Relaxed surfaces of TlGaF6 (R-3)

Miller indices refer to the conventional cell with roughly a = 5.2 Å, c = 14.0 Å. A slab's termination, or an adsorbate's site, needn't be the most stable one. Unless it was free, the lattice is the bulk crystal's, which may come from another functional.

A (11-26) slab (42 F, 7 Ga and 7 Tl atoms), relaxed in r2SCAN+rVV10:
56
Lattice="7.4618 0 0 -3.3619 7.9972 0 0 0 25.5178" pbc="T T F"
F 0.056 0.311 7.026
F 1.818 6.303 7
F 3.186 0.551 7.057
F 1.688 2.65 7.329
Tl 5.33 0.117 7.764
Ga 1.579 0.834 7.863
F 5.581 2.151 8.023
F 4.278 4.593 8.038
F -0.497 4.285 8.894
F -1.531 7.261 8.863
Tl 1.58 3.743 9.228
Ga 5.175 3.672 9.263
F 0.892 1.575 9.405
F 3.483 2.818 9.693
F 2.112 5.761 9.685
F 4.452 0.145 9.766
F 5.904 2.579 10.622
F 4.945 5.02 10.618
F 3.498 7.699 10.632
Tl -1.918 7.055 11.012
Ga 1.788 7.003 11.105
F 0.092 6.253 11.337
F 1.227 3.471 11.38
F 2.315 0.957 11.553
F 4.906 0.307 12.421
F 2.597 5.877 12.361
F 3.567 3.116 12.619
Ga 1.845 2.344 12.759
Tl 5.576 2.344 12.759
F 0.124 1.572 12.899
F -1.216 4.381 13.097
F -2.268 6.808 13.157
F 1.375 3.731 13.965
F 2.463 1.217 14.138
F 0.236 6.432 14.181
Ga -1.46 5.682 14.413
Tl 2.247 5.63 14.506
F 5.248 2.109 14.896
F 4.292 4.987 14.886
F 2.845 7.665 14.9
F 0.207 1.87 15.825
F -0.762 4.544 15.751
F -1.784 6.924 15.833
F 2.798 3.113 16.113
Tl 2.11 0.945 16.29
Ga 5.977 1.016 16.255
F 4.188 0.403 16.624
F 1.859 5.424 16.655
F 6.874 0.095 17.48
F 5.571 2.537 17.495
Ga 2.111 3.854 17.655
Tl -1.64 4.571 17.754
F 2.003 2.038 18.189
F 0.504 4.137 18.461
F 3.634 4.377 18.492
F -1.489 6.382 18.517

A (01-12) slab (18 F, 3 Ga and 3 Tl atoms), relaxed in r2SCAN+rVV10:
24
Lattice="5.0086 0 0 0 5.5311 0 0 0 25.1844" pbc="T T F"
F 1.688 2.501 7.259
F 3.395 4.387 8.25
F 4.102 1.784 8.302
Ga 2.515 2.747 8.796
Tl 0.016 0.022 8.985
F 1.795 1.076 9.494
F 1.017 3.765 9.494
F 3.254 3.008 10.534
F 4.147 0.249 10.956
F 0.752 2.133 11.991
F 1.511 5.082 11.966
Ga 0 0.498 12.592
Tl 2.504 3.263 12.592
F 3.497 1.445 13.219
F 4.257 4.394 13.193
F 0.861 0.747 14.229
F 1.755 3.519 14.65
F 3.992 2.761 15.69
F 3.213 5.45 15.69
Tl 4.992 0.973 16.2
Ga 2.494 3.779 16.389
F 1.614 2.139 16.935
F 0.907 4.742 16.882
F 3.321 4.026 17.925

A (10-14) slab (24 F, 4 Ga and 4 Tl atoms), relaxed in r2SCAN+rVV10:
32
Lattice="5.0086 0 0 0 7.4618 0 0 0 24.7046" pbc="T T F"
F 1.407 0.447 6.786
F 3.988 4.494 7.082
F 4.286 2.036 8.18
Tl 0.098 7.419 8.194
Ga 4.948 3.784 8.362
F 0.918 5.397 8.498
F 1.513 2.989 9.017
F 3.365 6.788 9.219
F 4.176 4.059 10.03
F 1.078 0.352 10.145
F 3.354 1.369 10.937
Tl 2.39 3.306 11.006
Ga 2.599 7.1 10.957
F 1.809 5.394 11.061
F 4.145 6.431 11.778
F 0.643 2.605 12.029
F 1.861 0.019 12.676
F 3.368 3.655 12.927
F 0.695 4.691 13.644
Ga 4.914 2.986 13.748
Tl 0.114 6.78 13.699
F 4.159 1.255 13.768
F 1.426 2.272 14.56
F 3.336 6.026 14.675
F 4.148 3.297 15.486
F 0.992 7.096 15.687
F 1.586 4.689 16.207
Ga 2.564 6.302 16.343
F 3.227 0.588 16.525
Tl 2.406 2.667 16.511
F 3.525 5.592 17.623
F 1.097 2.176 17.918

A (11-26) slab (60 F, 10 Ga and 10 Tl atoms), relaxed in r2SCAN+rVV10 with the first 32 atoms held:
80
Lattice="7.4618 0 0 -3.3619 7.9972 0 0 0 30.6675" pbc="T T F"
F 2.561 5.891 12.35
F 4.857 0.332 12.385
F 3.558 3.096 12.504
Ga 1.845 2.344 12.759
Tl 5.576 2.344 12.759
F 0.133 1.592 13.013
F -1.167 4.356 13.133
F -2.232 6.794 13.168
F 2.561 1.186 14.066
F 1.495 3.624 14.101
F 0.196 6.388 14.221
Ga -1.517 5.636 14.475
Tl 2.214 5.636 14.475
F 4.233 4.884 14.73
F 2.933 7.648 14.85
F 5.229 2.089 14.885
F -0.801 4.478 15.783
F -1.866 6.916 15.818
F 0.196 1.683 15.937
Tl 2.214 0.931 16.192
Ga 5.945 0.931 16.192
F 4.233 0.179 16.447
F 2.933 2.943 16.566
F 1.867 5.381 16.601
F 5.595 2.211 17.534
F 3.299 7.77 17.499
F 4.296 4.975 17.654
Tl -1.148 4.223 17.909
Ga 2.583 4.223 17.909
F 0.871 3.471 18.163
F 1.867 0.676 18.318
F -0.429 6.235 18.283
F 0.037 0.33 7.016
F 1.801 6.33 6.964
F 3.15 0.559 7.06
F 1.671 2.671 7.347
Tl 5.305 0.143 7.728
Ga 1.547 0.857 7.874
F 5.558 2.173 8.008
F 4.279 4.62 8.05
F -0.525 4.305 8.921
F -1.569 7.289 8.883
Tl 1.54 3.747 9.263
Ga 5.148 3.67 9.269
F 0.826 1.603 9.401
F 4.437 0.15 9.735
F 3.449 2.815 9.673
F 2.105 5.765 9.674
F 5.882 2.563 10.616
F 4.914 4.994 10.648
F 3.481 7.712 10.654
Tl -1.944 7.025 11.03
Ga 1.765 7.02 11.08
F 0.082 6.251 11.316
F 1.171 3.491 11.43
F 2.237 0.963 11.519
F 2.191 5.604 19.149
F 3.258 3.076 19.237
F 4.347 0.316 19.352
Ga -0.698 7.544 19.588
Tl 3.01 7.539 19.638
F -0.486 1.573 20.02
F -2.415 6.852 20.013
F -1.454 4.004 20.052
F -0.009 6.416 20.932
F 2.323 0.802 20.994
F 0.979 3.751 20.995
F 3.603 4.964 21.266
Tl 2.888 2.82 21.404
Ga -0.72 2.897 21.399
F 4.953 2.262 21.746
F 2.635 7.275 21.784
F 0.149 1.947 22.618
F -1.13 4.394 22.659
Ga 2.881 5.71 22.793
Tl -0.877 6.424 22.939
F 2.757 3.896 23.321
F 1.278 6.008 23.607
F 2.628 0.237 23.704
F 4.392 6.237 23.651
